Relaxed structures from a DFT study of the aqueous cleavage of the Si-O bond of Si(CH3)2-O in the ring Si(CH3)2O(SiH2O)2 (a cluster model of a low-k organosilicate) by OH⁻; 3 further explicit waters

They can include metastable forms and fragments. Learned potentials proposed many of the starting structures.

The reactants' complex (2 C, 17 H, 7 O and 3 Si atoms, charge -1, singlet), relaxed in B3LYP-D4 in a continuum of water:
29
pbc="F F F"
C 2.825 -1.671 0.477
Si 1.452 -0.518 0.03
C 0.531 -1.007 -1.491
O 2.061 1.021 -0.153
Si 2 2.389 0.752
O 1.012 2.076 2.039
Si 0.131 0.748 2.466
O 0.397 -0.408 1.323
O -1.395 2.149 -0.587
O -2.133 -1.846 0.896
O -3.032 0.111 -0.595
O -2.908 -0.919 -2.989
H 3.564 -1.73 -0.338
H 2.433 -2.685 0.658
H 3.341 -1.331 1.39
H -0.272 -0.289 -1.716
H 1.218 -1.046 -2.351
H 0.081 -2.005 -1.366
H 1.448 3.499 -0.046
H 3.348 2.717 1.259
H -1.303 1.085 2.51
H 0.607 0.267 3.778
H -0.741 1.945 -1.271
H -2.517 -1.094 0.334
H -1.235 -1.535 1.101
H -3.932 0.39 -0.374
H -2.034 1.358 -0.593
H -2.971 -0.513 -2.056
H -1.975 -1.158 -3.087

The products' complex (2 C, 17 H, 7 O and 3 Si atoms, charge -1, singlet), relaxed in B3LYP-D4 in a continuum of water:
29
pbc="F F F"
C -1.224 -2.008 -1.147
Si 0.298 -1.581 -0.175
C 1.135 -3.039 0.596
O 1.376 -0.843 -1.209
Si 1.822 0.66 -1.677
O 0.521 1.621 -1.899
Si -0.843 2.295 -1.224
O -1.205 1.672 0.206
O -3.537 0.401 0.507
O -0.063 -0.504 1.03
O 1.954 0.691 2.447
O 0.052 2.854 2.303
H -1.67 -1.102 -1.59
H -0.985 -2.707 -1.966
H -1.98 -2.481 -0.5
H 2.023 -2.725 1.168
H 1.459 -3.754 -0.178
H 0.45 -3.564 1.281
H 2.533 0.541 -2.967
H 2.703 1.251 -0.642
H -1.92 2.072 -2.229
H -0.567 3.758 -1.148
H -2.672 0.885 0.383
H -0.537 0.345 0.731
H -3.36 -0.493 0.18
H 1.271 0.19 1.936
H 2.642 0.895 1.796
H -0.448 2.461 1.54
H 0.773 2.209 2.451

An intermediate (2 C, 17 H, 7 O and 3 Si atoms, charge -1, singlet), relaxed in B3LYP-D4 in a continuum of water:
29
pbc="F F F"
C 1.779 1.424 -0.761
Si 0.388 0.165 -0.964
C 0.337 -1.038 -2.412
O -0.795 0.055 0.258
Si -1.929 0.951 0.987
O -2.264 2.272 0.051
Si -1.615 2.599 -1.45
O -0.654 1.387 -1.881
O -0.599 -1.991 3.233
O 1.546 -0.264 2.599
O -0.194 -3.213 0.721
O 1.293 -1.109 0.093
H 1.894 2.046 -1.662
H 1.516 2.106 0.067
H 2.752 0.972 -0.515
H 0.11 -0.548 -3.371
H -0.454 -1.784 -2.222
H 1.281 -1.596 -2.514
H -3.165 0.154 1.159
H -1.457 1.435 2.305
H -0.9 3.897 -1.33
H -2.742 2.765 -2.403
H 0.12 -1.329 3.127
H 1.482 -0.546 1.638
H 1.286 0.669 2.601
H -0.567 -2.484 2.383
H -0.96 -3.199 0.128
H 2.141 -1.365 -0.297
H 0.37 -2.433 0.433
